Relaxed crystal structures

PbGa2Sb2O7 (R32), relaxed in r2SCAN:
{"group": "R32", "cell": {"a": 5.452, "c": 23.865}, "sites": [["Pb", "3a", 0, 0, 0], ["Ga", "6c", 0, 0, 0.4247], ["Sb", "6c", 0, 0, 0.2231], ["O", "3b", 0, 0, 0.5], ["O", "18f", 0.0102, 0.6234, 0.9342]]}

K3SbO3 (P213), relaxed in r2SCAN:
{"group": "P2_13", "cell": {"a": 8.361}, "sites": [["Sb", "4a", 0.2641, 0.2641, 0.2641], ["K", "4a", 0.0342, 0.0342, 0.0342], ["K", "4a", 0.5394, 0.5394, 0.5394], ["K", "4a", 0.7741, 0.7741, 0.7741], ["O", "12b", 0.0363, 0.2554, 0.3085]]}

Sb2O3 (R32), relaxed in r2SCAN:
{"group": "R32", "cell": {"a": 5.312, "c": 13.743}, "sites": [["Sb", "6c", 0, 0, 0.2613], ["O", "9d", 0.3727, 0, 0]]}

SbBO3 (R3c), relaxed in r2SCAN:
{"group": "R3c", "cell": {"a": 5.078, "c": 18.996}, "sites": [["Sb", "6a", 0, 0, 0.0283], ["B", "6a", 0, 0, 0.2512], ["O", "18b", 0.221, -0.0807, 0.2543]]}

Sb2O3 (R3m), relaxed in r2SCAN:
{"group": "R3m", "cell": {"a": 5.845, "c": 11.388}, "sites": [["Sb", "3a", 0, 0, -0.0012], ["Sb", "3a", 0, 0, 0.3333], ["O", "9b", 0.1673, 0.8327, 0.9084]]}

MgTiSb2O6 (R3m), relaxed in r2SCAN:
{"group": "R3m", "cell": {"a": 5.656, "c": 14.411}, "sites": [["Ti", "3a", 0, 0, 0], ["Mg", "3a", 0, 0, 0.4944], ["Sb", "3a", 0, 0, 0.1966], ["Sb", "3a", 0, 0, 0.7015], ["O", "9b", 0.8259, 0.1741, 0.9438], ["O", "9b", 0.8178, 0.1822, 0.4364]]}

InSbO3 (R3m), relaxed in r2SCAN:
{"group": "R3m", "cell": {"a": 5.961, "c": 7.696}, "sites": [["In", "3a", 0, 0, 0], ["Sb", "3a", 0, 0, 0.3897], ["O", "9b", 0.1853, 0.8147, 0.8894]]}
